Relaxed structures from a DFT study of the reaction MoF2* → MoF* + F* on Mo(110) precovered with 6.2 I per nm²

They can include metastable forms and reference structures, such as a clean host or a free molecule. Learned potentials proposed many of the starting structures, and made any amorphous part.

A slab (I7Mo64), relaxed in rev-vdW-DF2 with the first 32 atoms held:
71
Lattice="10.9074 0 0 -3.6358 10.2836 0 0 0 25" pbc="T T F"
Mo 0 0 6
Mo 2.727 0 6
Mo 5.454 0 6
Mo 8.181 0 6
Mo -0.909 2.571 6
Mo 1.818 2.571 6
Mo 4.545 2.571 6
Mo 7.272 2.571 6
Mo -1.818 5.142 6
Mo 0.909 5.142 6
Mo 3.636 5.142 6
Mo 6.363 5.142 6
Mo -2.727 7.713 6
Mo 0 7.713 6
Mo 2.727 7.713 6
Mo 5.454 7.713 6
Mo 0.909 1.285 8.226
Mo 3.636 1.285 8.226
Mo 6.363 1.285 8.226
Mo 9.089 1.285 8.226
Mo 0 3.856 8.226
Mo 2.727 3.856 8.226
Mo 5.454 3.856 8.226
Mo 8.181 3.856 8.226
Mo -0.909 6.427 8.226
Mo 1.818 6.427 8.226
Mo 4.545 6.427 8.226
Mo 7.272 6.427 8.226
Mo -1.818 8.998 8.226
Mo 0.909 8.998 8.226
Mo 3.636 8.998 8.226
Mo 6.363 8.998 8.226
Mo 4.54 2.582 10.448
Mo 6.374 5.134 10.404
Mo 8.169 7.714 10.448
Mo 5.457 0.003 10.469
Mo 8.167 0.011 10.46
Mo 10.904 0.001 10.476
Mo -0.891 2.558 10.474
Mo 1.816 2.574 10.476
Mo 7.292 2.574 10.468
Mo 3.622 5.149 10.473
Mo 9.093 5.122 10.468
Mo 0.894 5.151 10.46
Mo -0.001 7.709 10.469
Mo 2.737 7.705 10.46
Mo 5.443 7.723 10.473
Mo -0.893 10.272 10.452
Mo 4.628 6.368 12.534
Mo 0.96 8.962 12.546
Mo 0.983 1.233 12.567
Mo 6.329 1.331 12.555
Mo 5.469 3.834 12.645
Mo 2.663 3.887 12.577
Mo 8.131 3.891 12.564
Mo -0.964 6.444 12.555
Mo 7.298 6.42 12.645
Mo 6.313 9.049 12.578
Mo 3.643 1.299 12.744
Mo -1.828 8.987 12.744
Mo 9.1 1.292 12.761
Mo -0.003 3.845 12.76
Mo 1.809 6.417 12.755
Mo 3.643 9.01 12.755
I 7.344 0.645 15.011
I -0.029 1.948 15.004
I 3.988 3.248 14.974
I 0.022 5.716 15.012
I 3.544 7.135 14.956
I 7.356 8.012 14.974
I -0.127 9.731 14.968
